Relaxed point defects in TaO3F3K3Tl (I4mm)

Each is one defect in a periodic cell, named by the atoms that it adds and removes. Nearby atoms may have rearranged, and its site needn't be the most stable one. Unless it was free, the lattice is the bulk crystal's, which may come from another functional.

One interstitial H atom (F27HK27O27Ta9Tl9, charge +1), loosely relaxed in r2SCAN+rVV10:
100
Lattice="11.7673 0 0 0 11.7673 0 5.8837 5.8837 12.2833" pbc="T T T"
O 9.788 0.125 0.068
O 0.055 1.963 0.095
O 3.928 1.963 0.094
O 7.644 1.963 0.062
O 9.789 3.804 0.067
O 1.975 3.947 0.083
O 5.912 3.894 0.063
O 3.955 5.884 0.094
O 7.861 5.904 0.089
O 11.719 5.876 0.088
O 1.963 7.846 0.105
O 9.804 7.845 0.072
O 5.902 7.851 0.072
O 3.95 9.81 0.093
O 7.868 9.789 0.093
O 11.719 9.816 0.089
O 1.974 11.748 0.083
O 5.911 11.794 0.064
H 6.678 1.967 0.218
F 7.838 3.895 2.029
F 7.837 11.801 2.03
F 3.956 3.917 2.077
F 11.756 3.927 2.062
F 3.943 7.847 2.073
F 7.857 7.846 2.05
F 11.755 7.847 2.072
F 3.955 11.778 2.077
F 11.756 11.768 2.063
Tl 1.958 1.963 2.207
Tl 1.971 5.885 2.208
Tl 5.877 5.895 2.244
Tl 1.972 9.81 2.208
Tl 5.877 9.799 2.243
Tl 9.822 1.963 2.252
Tl 9.833 5.897 2.255
Tl 9.833 9.797 2.255
Tl 5.771 1.962 2.465
K 7.86 3.944 4.841
K 11.774 3.919 4.84
K 3.909 7.842 4.845
K 7.837 7.843 4.84
K 11.786 7.845 4.838
K 7.859 11.744 4.842
K 11.775 11.769 4.84
K 3.872 3.962 4.861
F 9.808 5.888 4.949
F 9.808 9.798 4.95
K 3.874 11.73 4.862
F 5.873 5.878 4.957
F 13.721 5.886 4.958
F 5.873 9.808 4.956
F 13.724 9.801 4.958
F 5.846 13.728 4.981
F 9.796 13.727 4.959
F 13.731 13.727 4.956
F 3.925 3.917 7.474
F 7.844 3.921 7.476
F 11.758 3.916 7.471
K 5.888 5.887 7.522
K 9.801 5.88 7.512
K 13.73 5.872 7.517
F 3.915 7.839 7.48
F 7.846 7.84 7.476
F 11.771 7.84 7.452
K 5.887 9.796 7.521
K 9.8 9.801 7.513
K 13.731 9.81 7.517
F 3.925 11.765 7.475
F 7.843 11.759 7.476
F 11.758 11.762 7.471
K 5.895 13.726 7.532
K 9.796 13.724 7.519
K 13.725 13.725 7.516
K 11.773 7.846 9.983
K 11.747 11.783 10.035
K 15.738 11.789 10.03
K 11.747 15.675 10.035
K 15.737 15.67 10.03
K 7.859 7.844 10.057
K 15.7 7.843 10.052
K 7.857 11.762 10.06
K 7.857 15.695 10.06
O 13.752 5.837 10.284
O 5.891 5.888 10.299
O 9.822 5.891 10.294
O 5.891 9.804 10.298
O 9.821 9.802 10.294
O 13.753 9.853 10.284
O 5.908 13.73 10.302
O 9.8 13.73 10.302
O 13.737 13.731 10.283
Ta 5.907 5.892 12.131
Ta 9.829 5.888 12.126
Ta 5.909 9.801 12.13
Ta 9.83 9.806 12.126
Ta 13.765 9.919 12.112
Ta 5.889 13.73 12.134
Ta 9.815 13.731 12.135
Ta 13.739 13.73 12.113
Ta 13.763 17.541 12.113

One interstitial H atom (F27HK27O27Ta9Tl9, charge -1), loosely relaxed in r2SCAN+rVV10:
100
Lattice="11.7673 0 0 0 11.7673 0 5.8837 5.8837 12.2833" pbc="T T T"
O 9.809 0.048 0.036
O 9.809 3.876 0.034
O 1.966 7.847 0.016
O 5.884 7.847 0.018
O 0.036 1.963 0.066
O 3.925 1.963 0.055
O 7.814 1.963 0.067
O 1.971 3.928 0.06
O 5.879 3.927 0.06
O 3.925 5.889 0.062
O 7.835 5.882 0.062
O 11.783 5.882 0.063
O 3.924 9.805 0.063
O 7.835 9.811 0.062
O 11.783 9.811 0.062
O 1.971 11.766 0.06
O 5.879 11.766 0.061
O 9.808 7.847 0.156
F 3.924 3.926 2.042
F 7.784 3.881 2.037
F 11.834 3.881 2.037
F 3.924 7.846 2.032
F 7.701 7.844 2.017
F 11.915 7.847 2.016
F 3.926 11.765 2.043
F 7.785 11.811 2.037
F 11.831 11.811 2.037
Tl 1.975 1.959 2.175
Tl 5.872 1.962 2.175
Tl 9.808 1.962 2.192
Tl 1.961 5.868 2.183
Tl 5.886 5.866 2.183
Tl 1.962 9.823 2.183
Tl 5.887 9.821 2.183
Tl 9.807 5.99 2.45
Tl 9.805 9.691 2.453
H 9.81 7.851 3.401
K 3.92 3.917 4.821
K 7.82 3.875 4.826
K 11.783 3.875 4.825
K 3.922 7.842 4.815
K 3.92 11.767 4.821
K 7.823 11.807 4.825
K 11.784 11.806 4.826
K 7.775 7.837 4.881
K 11.841 7.842 4.883
F 5.848 5.866 4.981
F 13.755 5.866 4.981
F 5.851 9.814 4.981
F 13.756 9.815 4.982
F 5.843 13.723 4.998
F 9.802 13.723 4.969
F 13.76 13.725 4.995
F 9.799 5.615 5.1
F 9.801 10.063 5.102
F 3.919 3.927 7.483
F 7.803 3.895 7.495
F 11.803 3.897 7.494
K 5.882 5.878 7.534
K 13.727 5.878 7.534
F 3.918 7.839 7.475
F 7.833 7.838 7.509
F 11.771 7.838 7.509
K 5.882 9.804 7.534
K 13.727 9.805 7.535
F 3.918 11.75 7.482
F 7.803 11.784 7.494
F 11.803 11.783 7.495
K 5.861 13.724 7.547
K 9.804 13.725 7.519
K 13.745 13.725 7.547
K 9.802 5.862 7.575
K 9.804 9.82 7.575
K 7.836 7.846 10.09
K 11.78 7.845 10.091
K 15.691 7.845 10.072
K 7.827 11.779 10.081
K 11.79 11.781 10.084
K 15.691 11.754 10.076
K 7.827 15.679 10.081
K 11.787 15.68 10.081
K 15.693 15.706 10.077
O 5.891 5.884 10.28
O 9.808 5.879 10.271
O 13.726 5.883 10.28
O 5.891 9.809 10.279
O 9.809 9.815 10.271
O 13.726 9.808 10.279
O 5.834 13.73 10.29
O 9.808 13.731 10.255
O 13.783 13.733 10.291
Ta 5.879 5.881 12.122
Ta 9.808 5.882 12.108
Ta 13.737 5.882 12.123
Ta 5.879 9.81 12.122
Ta 9.808 9.81 12.106
Ta 13.738 9.811 12.122
Ta 5.872 13.729 12.132
Ta 9.808 13.73 12.095
Ta 13.743 13.729 12.133
